Relaxed structures from a DFT study of the reaction Si-C + H2O → Si-OH + H-C of one molecule with one Si-C bond in hydrogenated amorphous silicon carbonitride (SiCN:H) with 39% H (modelled as Si36N22C28H54)

They can include metastable forms, forms that only their symmetry keeps from distorting, and reference structures, such as a clean host or a free molecule. Many lattices were held, and may come from another functional. Learned potentials proposed many of the starting structures, and made any amorphous part.

A cell of the film with the gas or its products, at a minimum along the reaction's path (28 C, 56 H, 22 N, 1 O and 36 Si atoms), relaxed in r2SCAN+rVV10:
143
Lattice="11.5693 0.2679 -0.4327 0.2692 11.4984 0.0281 -0.4302 0.0328 11.6362" pbc="T T T"
H 5.528 7.963 -0.057
C 7.828 11.097 0.1
H 8.206 3.446 0.241
Si 8.758 1.036 0.288
N 4.903 3.056 0.372
C 5.334 6.969 0.362
H 0.335 3.523 0.541
H 0.437 5.429 0.588
H 11.35 8.526 0.703
H 3.507 9.808 0.688
C 0.126 2.478 0.754
H 8.025 7.393 0.848
Si 3.355 3.742 0.928
H 8.462 8.855 0.945
C 7.952 2.647 0.956
H 10.962 2.769 1.125
Si 3.611 6.855 1.067
C 0.671 8.9 1.102
H 4.738 10.887 1.051
C 5.002 0.323 1.216
Si 1.709 1.572 1.168
H 6.042 6.795 1.18
Si 0.295 10.729 1.172
O 8.655 7.973 1.3
C 10.111 0.35 1.529
Si 6.219 3.14 1.535
Si 6.922 11.092 1.81
N 1.728 11.483 1.821
H 10.65 1.248 1.862
H 8.526 2.902 1.865
H 6.386 4.572 1.913
C 3.3 5.259 1.946
C 2.847 2.467 2.251
H 3.996 8.98 2.294
H 11.487 6.934 2.406
H 4.214 5.108 2.548
C 3.402 8.077 2.48
Si 4.255 1.307 2.586
Si 1.585 8.49 2.69
N 6.224 9.838 2.835
N 7.735 0.433 2.945
N 5.661 2.276 2.958
H 6.826 9.049 3.081
Si 9.63 11.317 3.211
H 9.571 9.835 3.284
Si 2.048 5.527 3.412
C 0.841 6.937 3.362
Si 2.058 11.373 3.501
H 5.566 6.796 3.649
N 1.395 9.821 3.799
C 3.593 0.128 3.89
Si 2.027 2.699 3.889
N 1.078 4.148 3.891
Si 6.816 1.49 3.981
Si 4.233 7.362 4.027
N 0.982 1.302 4.118
Si 5.286 10.419 4.23
H 7.271 3.669 4.253
H 0.574 7.07 4.42
N 7.665 2.814 4.645
N 3.271 5.956 4.633
N 10.218 0.266 4.747
H 10.7 5.755 4.665
H 1.094 9.541 4.719
Si 11.32 1.619 4.883
N 10.44 3.119 4.896
H 5.384 4.456 4.962
C 5.854 0.423 5.149
Si -0.082 4.252 5.227
H 9.485 8.693 5.212
C 4.687 8.841 5.159
Si 4.105 1.105 5.449
C 3.168 2.814 5.425
Si 3.999 4.576 5.485
H 8.545 5.637 5.593
Si 8.903 3.164 5.778
H 3.81 9.139 5.753
H 5.453 8.5 5.873
H 8.297 9.798 5.921
H 6.455 0.264 6.052
C 9.29 9.354 6.062
H 1.489 10.172 6.21
Si 10.612 10.662 6.21
H 0.754 8.552 6.302
C 8.634 4.9 6.398
N 0.876 4.245 6.674
C 0.752 9.558 6.746
N 0.683 1.482 6.783
H 1.427 5.095 6.808
N 3.759 0.329 6.94
Si 1.848 2.815 6.859
H 7.704 4.926 6.98
H 9.263 8.737 6.967
H 4.442 10.896 6.996
H 9.45 5.214 7.059
N 8.468 2.116 7.153
N 4.001 4.983 7.164
H 7.505 2.455 7.293
H 4.109 5.958 7.424
C 10.585 11.533 7.898
H 5.446 2.962 7.986
H 7.101 11.055 7.953
Si 0.281 0.876 8.337
H 2.847 8.686 8.295
Si 8.759 0.947 8.398
Si 4.254 3.78 8.379
Si 1.626 9.543 8.395
Si 3.245 0.822 8.489
C 2.759 2.656 8.473
H 0.661 6.116 8.717
N 7.702 11.354 8.716
H 11.185 5.045 8.791
C 2.004 11.304 8.883
H 9.236 8.661 9.129
H 10.791 6.726 9.239
H 5.529 1.156 9.316
Si 10.865 10.387 9.42
N 0.13 2.204 9.514
C 0.036 5.74 9.532
H 4.567 4.466 9.649
N 0.58 8.922 9.662
C 4.621 0.744 9.764
H 6.616 9.294 9.847
C 9.366 9.392 9.943
Si 1.727 2.732 10.042
H 5.115 11.182 9.987
H 8.452 2.676 10.063
Si 7.736 10.253 10.088
C 8.94 1.693 10.158
Si 10.741 1.866 10.427
H 3.53 9.493 10.636
Si 1.859 11.302 10.713
H 9.628 8.806 10.83
N 1.946 4.109 11.107
Si 0.997 5.57 11.105
C -0.005 11.323 11.075
C 2.259 1.415 11.246
H 5.072 6.249 11.22
Si 1.318 8.556 11.229
C 2.709 9.764 11.309
H 6.55 11.646 11.26
Si 4.096 1.44 11.424
N 1.961 6.968 11.43

A cell of the film with the gas or its products, at a minimum along the reaction's path (28 C, 56 H, 22 N, 1 O and 36 Si atoms), relaxed in r2SCAN+rVV10:
143
Lattice="11.5693 0.2679 -0.4327 0.2692 11.4984 0.0281 -0.4302 0.0328 11.6362" pbc="T T T"
C 7.83 11.147 0.052
H 8.224 3.477 0.218
Si 8.773 1.062 0.252
N 4.919 3.067 0.334
C 5.328 6.973 0.268
H 0.357 3.535 0.504
H 0.423 5.439 0.499
H 11.374 8.536 0.644
H 3.522 9.816 0.641
C 0.143 2.491 0.715
C 7.971 2.674 0.928
Si 3.369 3.751 0.886
Si 3.628 6.862 1.02
H 6.1 7.02 1.043
H 4.744 10.897 1.011
Si 1.723 1.58 1.127
H 10.977 2.781 1.085
C 0.688 8.917 1.06
Si 0.306 10.747 1.131
C 5.011 0.332 1.174
C 10.126 0.367 1.491
Si 6.232 3.151 1.501
H 10.668 1.261 1.831
H 8.54 2.926 1.843
Si 6.935 11.089 1.756
N 1.743 11.491 1.781
H 6.392 4.588 1.884
C 3.312 5.268 1.905
C 2.86 2.475 2.21
H 11.53 6.912 2.297
H 4.01 8.986 2.254
C 3.414 8.083 2.434
Si 4.266 1.312 2.545
H 4.226 5.116 2.506
Si 1.602 8.501 2.644
N 6.243 9.842 2.789
N 7.748 0.437 2.901
N 5.672 2.283 2.919
H 8.966 7.139 2.91
H 7.566 6.499 3.039
H 6.84 9.043 3.029
O 8.069 7.304 3.231
H 9.589 9.837 3.229
Si 9.64 11.324 3.164
C 0.85 6.939 3.299
Si 2.061 5.529 3.367
Si 2.072 11.378 3.461
H 5.546 6.768 3.597
C 3.607 0.13 3.848
Si 2.038 2.703 3.846
N 1.085 4.153 3.843
N 1.408 9.824 3.758
Si 6.83 1.491 3.935
Si 4.235 7.367 3.984
N 0.993 1.306 4.078
Si 5.307 10.419 4.179
H 7.173 3.667 4.315
H 0.537 7.063 4.345
N 7.671 2.823 4.597
H 10.706 5.756 4.612
N 3.268 5.965 4.596
N 10.225 0.269 4.704
H 1.107 9.544 4.679
Si 11.328 1.622 4.84
N 10.447 3.122 4.85
H 5.385 4.476 4.908
C 5.866 0.426 5.104
C 4.716 8.838 5.11
Si -0.073 4.252 5.18
H 9.448 8.697 5.2
Si 4.118 1.106 5.405
C 3.178 2.819 5.381
Si 4.001 4.584 5.444
H 8.549 5.653 5.519
Si 8.909 3.177 5.731
H 3.855 9.131 5.73
H 5.502 8.489 5.799
H 8.289 9.824 5.904
H 6.469 0.266 6.005
C 9.28 9.374 6.043
H 1.488 10.174 6.169
Si 10.611 10.672 6.174
C 8.628 4.919 6.329
H 0.749 8.554 6.268
N 0.885 4.25 6.624
N 0.69 1.488 6.741
C 0.749 9.562 6.708
Si 1.857 2.82 6.814
H 1.435 5.1 6.759
N 3.771 0.334 6.898
H 7.69 4.948 6.897
H 9.432 5.244 7
H 9.252 8.769 6.956
H 4.474 10.909 6.96
N 8.484 2.135 7.114
N 4.017 4.988 7.122
H 7.511 2.452 7.237
H 4.129 5.962 7.386
H 5.451 2.949 7.906
H 7.157 11.036 7.902
C 10.592 11.547 7.862
Si 0.289 0.885 8.297
Si 4.272 3.774 8.326
H 2.849 8.695 8.255
Si 3.254 0.828 8.446
Si 8.769 0.969 8.364
C 2.769 2.663 8.427
Si 1.627 9.552 8.354
H 11.244 5.061 8.688
H 0.733 6.136 8.652
N 7.713 11.379 8.681
C 2.012 11.312 8.84
H 10.84 6.74 9.138
H 9.237 8.662 9.133
H 5.536 1.166 9.269
C 0.087 5.753 9.447
Si 10.868 10.401 9.386
N 0.144 2.216 9.473
H 4.608 4.444 9.598
N 0.581 8.934 9.624
C 4.63 0.756 9.72
H 6.618 9.324 9.807
C 9.366 9.414 9.927
H 5.128 11.196 9.948
Si 1.741 2.741 9.999
H 8.473 2.706 10.028
C 8.953 1.719 10.122
Si 7.735 10.281 10.065
Si 10.754 1.882 10.386
H 3.54 9.511 10.587
Si 1.869 11.313 10.67
H 9.627 8.854 10.83
Si 1.013 5.579 11.04
C 0.006 11.339 11.035
N 1.961 4.119 11.063
H 6.305 0.234 11.186
C 2.272 1.426 11.204
Si 1.331 8.567 11.183
H 5.097 6.137 11.264
H 4.993 7.907 11.289
C 2.72 9.775 11.264
Si 4.109 1.448 11.383
N 1.965 6.977 11.392

A cell of the film with the gas or its products, at a minimum along the reaction's path (28 C, 56 H, 22 N, 1 O and 36 Si atoms), relaxed in r2SCAN+rVV10:
143
Lattice="11.5693 0.2679 -0.4327 0.2692 11.4984 0.0281 -0.4302 0.0328 11.6362" pbc="T T T"
Si 4.607 1.227 -0.129
H 5.523 7.986 0.011
Si 8.768 1.018 0.105
H 8.31 10.251 0.079
H 8.137 3.369 0.296
C 5.353 6.993 0.442
N 4.971 2.878 0.464
H 0.409 3.485 0.593
H 0.489 5.342 0.599
H 11.297 8.494 0.647
H 3.442 9.762 0.725
C 0.197 2.436 0.783
C 7.953 2.513 0.967
Si 3.446 3.643 0.991
Si 3.623 6.826 1.132
C 0.628 8.857 1.077
H 4.756 10.655 1.104
Si 1.756 1.5 1.196
H 11.032 2.712 1.154
H 6.076 6.811 1.248
Si 0.262 10.692 1.159
C 5.366 11.534 1.34
H 7.195 8.605 1.359
C 10.046 0.305 1.474
Si 6.265 2.957 1.644
O 7.716 9.389 1.581
H 10.563 1.222 1.792
H 8.599 2.713 1.841
N 1.703 11.421 1.839
C 3.375 5.196 1.981
H 6.404 4.382 2.061
C 2.919 2.353 2.29
Si 6.824 10.615 2.267
H 11.485 6.826 2.354
H 3.948 8.948 2.383
C 3.351 8.044 2.549
Si 4.285 1.113 2.648
H 4.275 5.099 2.614
Si 1.524 8.448 2.68
N 5.709 2.047 3.037
Si 9.68 11.211 3.203
N 7.974 11.609 3.152
C 0.824 6.863 3.315
H 9.835 9.743 3.288
Si 2.065 5.471 3.391
N 5.945 9.637 3.364
Si 1.984 11.325 3.531
H 6.485 8.823 3.653
N 1.107 4.092 3.833
N 1.29 9.774 3.792
Si 2.045 2.639 3.892
H 5.487 6.898 3.908
C 3.762 11.574 4.024
N 0.955 1.282 4.113
Si 6.82 1.254 4.105
Si 4.094 7.377 4.177
H 0.544 6.979 4.372
H 10.759 5.765 4.588
Si 5.023 10.343 4.611
N 10.226 0.275 4.744
H 6.959 3.306 4.741
N 3.197 5.911 4.681
H 0.967 9.488 4.704
N 7.673 2.568 4.784
N 10.451 3.153 4.769
Si 11.305 1.643 4.875
H 5.337 4.43 4.89
H 8.38 5.598 4.995
Si -0.05 4.249 5.153
C 5.742 0.361 5.317
H 9.613 8.655 5.25
C 3.144 2.814 5.449
Si 4.03 1.125 5.506
Si 3.979 4.549 5.497
C 4.316 8.786 5.463
Si 8.952 3.259 5.689
H 8.364 9.821 5.67
C 8.487 5.049 5.936
H 3.368 8.999 5.967
C 9.312 9.384 6.011
H 5.003 8.407 6.237
H 1.517 10.152 6.2
Si 10.651 10.682 6.203
H 6.201 0.336 6.304
H 0.773 8.538 6.306
H 7.522 5.073 6.459
N 0.869 4.261 6.636
H 9.211 5.586 6.559
C 0.779 9.547 6.746
N 0.676 1.525 6.781
H 1.39 5.129 6.774
Si 1.844 2.84 6.882
H 9.123 8.834 6.935
N 3.673 0.326 6.976
H 4.37 10.899 7.041
N 4.073 4.946 7.172
N 9.046 2.604 7.299
H 7.746 11.225 7.277
H 4.148 5.921 7.442
H 9.611 3.265 7.844
C 10.656 11.573 7.872
H 5.488 2.892 7.963
N 7.814 11.66 8.197
Si 0.347 0.874 8.329
Si 8.927 1.193 8.3
H 2.861 8.654 8.315
Si 4.325 3.729 8.38
Si 1.648 9.522 8.4
Si 3.264 0.813 8.542
C 2.793 2.652 8.495
H 11.312 4.982 8.771
H 0.816 6.05 8.755
H 9.368 8.619 8.86
C 2.031 11.277 8.903
H 6.586 9.554 9.108
H 10.918 6.662 9.23
H 5.568 1.111 9.362
Si 7.739 10.444 9.444
Si 10.871 10.389 9.357
N 0.232 2.182 9.548
C 0.159 5.667 9.543
C 9.295 9.425 9.601
H 4.653 4.407 9.653
N 0.586 8.898 9.654
C 4.661 0.675 9.792
H 5.144 11.1 9.928
C 9.029 1.839 10.092
Si 1.825 2.684 10.094
H 8.623 2.861 10.056
Si 10.814 1.864 10.436
H 9.288 8.933 10.582
H 3.527 9.444 10.686
Si 1.855 11.25 10.724
Si 1.076 5.494 11.143
C 7.585 11.15 11.127
C -0.019 11.294 11.067
N 2.045 4.045 11.172
Si 1.303 8.505 11.226
C 2.327 1.321 11.29
H 5.108 6.282 11.294
C 2.684 9.71 11.334
H 6.541 11.31 11.372
N 1.983 6.926 11.48

A cell of the film after the reaction (28 C, 56 H, 22 N, 1 O and 36 Si atoms), relaxed in r2SCAN+rVV10:
143
Lattice="11.5693 0.2679 -0.4327 0.2692 11.4984 0.0281 -0.4302 0.0328 11.6362" pbc="T T T"
Si 4.612 1.229 -0.136
H 5.525 7.993 -0.009
Si 8.773 1.017 0.097
H 8.304 10.251 0.067
H 8.143 3.369 0.289
C 5.354 6.998 0.418
N 4.978 2.879 0.459
H 0.404 3.485 0.598
H 11.302 8.494 0.642
H 3.446 9.758 0.714
C 0.198 2.435 0.778
H 0.593 5.333 0.778
C 7.96 2.512 0.959
Si 3.455 3.643 0.988
Si 3.627 6.829 1.112
C 0.634 8.856 1.067
H 4.763 10.657 1.099
Si 1.762 1.503 1.189
H 11.034 2.702 1.15
H 6.079 6.812 1.222
Si 0.267 10.692 1.15
C 5.373 11.537 1.333
H 7.212 8.613 1.356
C 10.05 0.303 1.465
Si 6.273 2.959 1.638
O 7.731 9.397 1.581
H 10.566 1.221 1.782
H 8.607 2.712 1.833
N 1.706 11.424 1.832
C 3.385 5.202 1.971
H 6.413 4.385 2.051
C 2.925 2.356 2.284
Si 6.832 10.622 2.262
H 11.486 6.838 2.381
H 3.956 8.95 2.368
C 3.36 8.047 2.534
Si 4.292 1.116 2.642
H 4.289 5.113 2.6
Si 1.533 8.452 2.67
N 5.715 2.051 3.032
N 7.981 11.616 3.149
Si 9.686 11.215 3.198
C 0.837 6.872 3.322
H 9.841 9.748 3.285
Si 2.074 5.476 3.382
N 5.953 9.643 3.358
Si 1.989 11.33 3.524
H 6.496 8.832 3.649
N 1.115 4.098 3.826
N 1.298 9.778 3.783
Si 2.051 2.644 3.886
H 5.499 6.904 3.894
C 3.768 11.577 4.016
N 0.961 1.287 4.109
Si 6.826 1.26 4.103
Si 4.105 7.38 4.163
H 0.581 6.995 4.384
H 10.766 5.774 4.577
Si 5.029 10.348 4.604
N 10.232 0.282 4.737
H 6.961 3.31 4.745
N 3.211 5.914 4.671
H 0.977 9.489 4.694
N 7.677 2.574 4.787
N 10.458 3.164 4.765
Si 11.31 1.652 4.87
H 5.349 4.431 4.882
H 8.383 5.609 4.994
Si -0.042 4.26 5.145
H 9.627 8.675 5.215
C 5.745 0.366 5.313
C 3.15 2.821 5.443
Si 4.033 1.13 5.498
Si 3.991 4.552 5.488
C 4.322 8.788 5.452
Si 8.959 3.268 5.686
H 8.369 9.804 5.704
C 8.494 5.058 5.934
H 3.371 8.995 5.953
C 9.336 9.377 6.004
H 5.007 8.408 6.226
H 1.529 10.164 6.19
Si 10.662 10.688 6.195
H 6.197 0.34 6.303
H 0.785 8.549 6.294
H 7.533 5.082 6.462
N 0.884 4.282 6.629
H 9.223 5.593 6.554
H 1.432 5.14 6.726
C 0.791 9.557 6.735
N 0.677 1.54 6.778
Si 1.851 2.85 6.877
H 9.188 8.798 6.918
N 3.66 0.331 6.963
H 4.31 10.884 7.016
N 4.084 4.95 7.162
N 9.066 2.611 7.292
H 7.751 11.236 7.265
H 4.151 5.926 7.434
H 9.685 3.241 7.818
C 10.664 11.577 7.864
H 5.492 2.894 7.954
N 7.82 11.67 8.185
Si 0.353 0.88 8.323
Si 8.935 1.199 8.291
H 2.87 8.663 8.306
Si 4.332 3.734 8.373
Si 1.655 9.527 8.39
Si 3.268 0.819 8.534
C 2.798 2.659 8.49
H 0.464 5.447 8.789
H 9.366 8.626 8.847
C 2.036 11.281 8.896
H 6.591 9.562 9.091
H 10.995 6.806 9.287
Si 10.876 10.391 9.347
H 5.573 1.117 9.354
H 10.764 5.04 9.37
Si 7.743 10.452 9.431
N 0.237 2.186 9.543
H 4.663 4.411 9.646
N 0.589 8.898 9.639
C 9.298 9.431 9.588
C -0.059 5.573 9.742
C 4.666 0.68 9.783
H 5.149 11.105 9.916
H 8.627 2.861 10.048
C 9.034 1.84 10.085
Si 1.828 2.69 10.089
Si 10.819 1.864 10.43
H 9.288 8.937 10.569
H 3.531 9.444 10.674
Si 1.861 11.252 10.716
C 7.585 11.152 11.115
C -0.013 11.294 11.059
N 2.043 4.043 11.177
Si 1.056 5.479 11.218
Si 1.305 8.502 11.212
C 2.332 1.322 11.283
H 5.107 6.291 11.267
C 2.687 9.708 11.322
H 6.541 11.318 11.358
N 1.98 6.921 11.459

A cell of the film after the gas was taken out (28 C, 54 H, 22 N and 36 Si atoms), relaxed in r2SCAN+rVV10:
140
Lattice="11.5693 0.2679 -0.4327 0.2692 11.4984 0.0281 -0.4302 0.0328 11.6362" pbc="T T T"
C 7.819 11.137 0.095
Si 8.762 1.052 0.298
H 8.219 3.467 0.269
C 5.316 6.944 0.306
N 4.905 3.049 0.378
H 0.345 3.523 0.552
H 0.421 5.423 0.564
H 11.363 8.521 0.707
H 3.508 9.801 0.687
C 0.132 2.479 0.764
Si 3.359 3.738 0.932
C 7.96 2.66 0.975
H 10.966 2.769 1.134
Si 3.618 6.847 1.062
H 6.088 6.931 1.082
C 0.677 8.903 1.112
H 4.728 10.881 1.061
C 4.996 0.316 1.223
Si 1.711 1.569 1.175
Si 0.295 10.733 1.179
C 10.114 0.355 1.538
Si 6.22 3.142 1.543
Si 6.923 11.085 1.797
N 1.73 11.48 1.829
H 10.657 1.249 1.876
H 8.526 2.909 1.891
H 6.372 4.574 1.922
C 3.305 5.255 1.949
C 2.849 2.465 2.257
H 4.01 8.972 2.293
H 11.51 6.918 2.403
H 4.222 5.106 2.546
C 3.413 8.07 2.478
Si 4.256 1.303 2.591
Si 1.6 8.489 2.694
N 6.221 9.834 2.833
N 7.733 0.418 2.946
N 5.664 2.268 2.962
H 6.816 9.048 3.1
Si 9.629 11.316 3.211
H 9.579 9.828 3.281
Si 2.061 5.52 3.417
C 0.856 6.934 3.365
Si 2.061 11.371 3.509
H 5.577 6.79 3.655
N 1.406 9.815 3.807
C 3.594 0.126 3.896
Si 2.03 2.695 3.895
N 1.083 4.147 3.897
Si 6.818 1.477 3.98
Si 4.242 7.356 4.028
N 0.982 1.3 4.125
Si 5.285 10.417 4.231
H 7.255 3.651 4.263
H 0.579 7.065 4.421
N 7.671 2.799 4.639
N 3.282 5.95 4.639
H 10.711 5.757 4.674
H 1.132 9.526 4.734
N 10.212 0.266 4.751
Si 11.318 1.619 4.889
N 10.443 3.123 4.904
H 5.392 4.447 4.963
C 5.855 0.415 5.152
Si -0.074 4.252 5.234
C 4.69 8.837 5.159
H 9.492 8.672 5.252
C 3.171 2.808 5.43
Si 4.107 1.099 5.455
Si 4.008 4.568 5.49
H 8.474 5.612 5.468
Si 8.899 3.173 5.774
H 3.812 9.133 5.751
H 5.455 8.498 5.876
H 8.29 9.796 5.909
H 6.458 0.254 6.053
C 9.281 9.357 6.08
H 1.477 10.177 6.222
Si 10.604 10.667 6.219
C 8.575 4.929 6.319
H 0.742 8.553 6.307
N 0.884 4.243 6.679
N 0.682 1.48 6.789
H 1.438 5.091 6.814
C 0.74 9.558 6.754
N 3.759 0.322 6.945
Si 1.851 2.81 6.864
H 7.63 4.953 6.875
H 9.359 5.324 6.974
H 9.238 8.765 7
H 4.457 10.895 7.005
N 8.481 2.155 7.175
N 4.019 4.973 7.17
H 7.525 2.506 7.33
H 4.13 5.947 7.434
H 7.138 11.045 7.946
C 10.578 11.54 7.907
H 5.445 2.932 7.964
Si 0.279 0.875 8.344
H 2.834 8.68 8.301
Si 8.76 0.968 8.41
Si 4.266 3.761 8.377
Si 1.615 9.54 8.403
Si 3.243 0.814 8.494
C 2.762 2.65 8.477
H 0.699 6.11 8.706
N 7.704 11.376 8.723
H 11.204 5.045 8.759
C 1.999 11.299 8.887
H 10.817 6.729 9.205
H 9.222 8.654 9.175
H 5.524 1.146 9.318
Si 10.854 10.391 9.432
N 0.136 2.201 9.523
C 0.058 5.736 9.51
H 4.598 4.432 9.649
N 0.566 8.922 9.671
C 4.617 0.737 9.769
H 6.604 9.321 9.844
Si 1.732 2.728 10.047
C 9.351 9.406 9.97
H 5.113 11.176 9.996
H 8.466 2.699 10.079
Si 7.722 10.275 10.104
C 8.944 1.711 10.169
Si 10.745 1.87 10.435
H 3.525 9.495 10.633
Si 1.856 11.3 10.718
H 9.611 8.843 10.872
N 1.95 4.107 11.11
Si 0.998 5.565 11.095
C -0.007 11.325 11.083
H 6.293 0.224 11.23
Si 1.316 8.554 11.231
C 2.259 1.412 11.252
H 5.058 6.126 11.272
C 2.705 9.761 11.31
Si 4.096 1.432 11.43
N 1.951 6.964 11.437
H 5.007 7.896 11.359

A cell of the film with the gas or its products, at a minimum along the reaction's path (28 C, 56 H, 22 N, 1 O and 36 Si atoms), relaxed in r2SCAN+rVV10:
143
Lattice="11.2505 -0.0813 -0.3651 -0.0861 11.3931 0.3412 -0.3669 0.3356 11.7494" pbc="T T T"
Si 7.306 0.28 -0.189
H 9.225 2.793 -0.01
C 9.502 3.856 0.021
Si 10.959 8.048 0.083
H 0.152 5.891 0.248
Si 4 6.32 0.304
Si 2.527 8.692 0.322
Si 5.435 9.005 0.345
H 9.271 9.631 0.451
N 9.462 8.654 0.648
N 0.991 9.275 0.832
Si 8.151 7.514 0.893
N 2.626 7.119 1.012
H 9.594 4.15 1.068
N -0.017 6.486 1.059
H 6.024 5.153 1.203
N 3.923 9.456 1.156
H 4.172 0.201 1.252
O 4.537 1.087 1.441
C 6.602 8.337 1.622
C 5.175 5.675 1.658
H 8.721 0.111 1.76
H 9.66 6.207 1.988
C 7.556 11.376 1.952
H 7.152 0.806 2.145
Si 1.345 6.695 2.101
H 4.596 4.92 2.209
N 8.732 6.563 2.235
H 4.434 1.211 2.393
Si 0.922 9.546 2.526
H 9.307 9.356 2.737
Si 5.742 7.058 2.807
Si 7.066 9.77 2.787
H -0.06 10.62 2.761
Si 3.938 9.261 2.945
H 10.976 4.594 2.957
N 0.539 7.955 3.079
H 2.019 1.102 3.227
N 2.116 5.661 3.218
H 4.14 3.028 3.357
N 2.405 9.909 3.363
H 9.702 1.051 3.542
H 9.381 4.155 3.547
N 4.204 7.606 3.546
H 1.735 4.798 3.6
C 8.641 9.21 3.607
C 5.437 10.111 3.712
C 10.447 4.176 3.814
Si 8.598 7.342 3.809
H 5.332 11.194 3.828
H 10.77 3.14 3.938
N 6.917 6.958 4.111
C 1.872 0.892 4.292
H 5.307 2.062 4.313
C 4.432 2.726 4.372
Si 3.051 6.574 4.395
C 9.359 0.626 4.491
H 0.869 1.256 4.541
H 6.056 4.895 4.545
H 8.299 0.883 4.609
H 5.481 9.692 4.726
Si 0.325 7.976 4.793
Si 9.534 10.163 4.909
Si 1.806 10.486 4.902
H 6.539 6.904 5.052
C 10.029 6.961 5.077
H 9.905 1.125 5.302
Si 2.993 1.966 5.267
Si 4.976 4.262 5.313
C 0.097 9.808 5.292
Si 10.521 5.178 5.388
N 1.914 7.477 5.36
N 1.909 3.267 5.518
N 3.641 5.391 5.534
H 0.992 2.915 5.783
H 8.276 4.531 6.08
C 9.273 4.46 6.537
Si 2.313 4.622 6.463
H 7.916 9.25 6.518
C 8.996 9.469 6.568
C 2.445 9.994 6.582
H 6.421 2.956 6.742
H 9.486 3.394 6.714
N 0.753 5.268 6.681
H 5.043 10.719 6.662
N 3.563 1.357 6.823
Si 9.904 7.825 6.807
C 5.596 3.653 6.973
Si 2.129 8.092 6.957
H 6.776 6.042 7.055
Si 0.636 9.997 7.112
H 0.677 5.967 7.425
Si 3.753 10.999 7.36
H 8.915 0.556 7.532
H 4.271 7.466 7.61
Si 4.231 2.689 7.815
C 0.439 8.234 7.773
H 6.428 8.337 7.929
C 3.031 4.145 8.112
Si 6.356 4.999 8.05
N 9.042 7.01 8.116
Si 9.308 10.547 8.056
Si 9.257 5.265 8.211
C 3.327 7.43 8.176
H 6.414 11.158 8.392
H 2.157 3.791 8.685
C -0.069 10.684 8.701
H 0.325 0.251 8.782
N 6.048 8.561 8.85
H 10.547 4.966 8.908
H 6.064 1.802 9.027
Si 3.6 5.698 9.044
N 3.87 10.442 9
H 7.993 3.424 9.08
C 7.827 4.512 9.095
N 5.336 5.814 9.189
C 4.997 1.874 9.276
Si 6.613 10.121 9.435
Si 3.523 8.761 9.522
Si 0.463 8.98 9.489
C 8.425 9.759 9.49
Si 8.873 7.924 9.629
H 2.212 1.231 9.776
Si 5.938 7.252 9.998
H 4.935 2.553 10.137
N 10.541 8.15 10.146
Si 4.258 11.632 10.226
N 1.99 8.97 10.338
H 8.932 10.234 10.332
C 2.742 0.835 10.658
H 8.258 0.608 10.845
C 2.969 5.435 10.795
H 1.871 5.458 10.831
Si 7.755 5.082 10.875
C 7.651 6.998 10.864
H 3.268 4.398 11.014
C 4.53 7.969 10.971
C 5.746 10.747 11.042
H 2.91 1.669 11.342
H 10.111 4.282 11.286
H 6.466 2.006 11.425
H 6.511 4.579 11.513
H 1.979 11.52 11.475
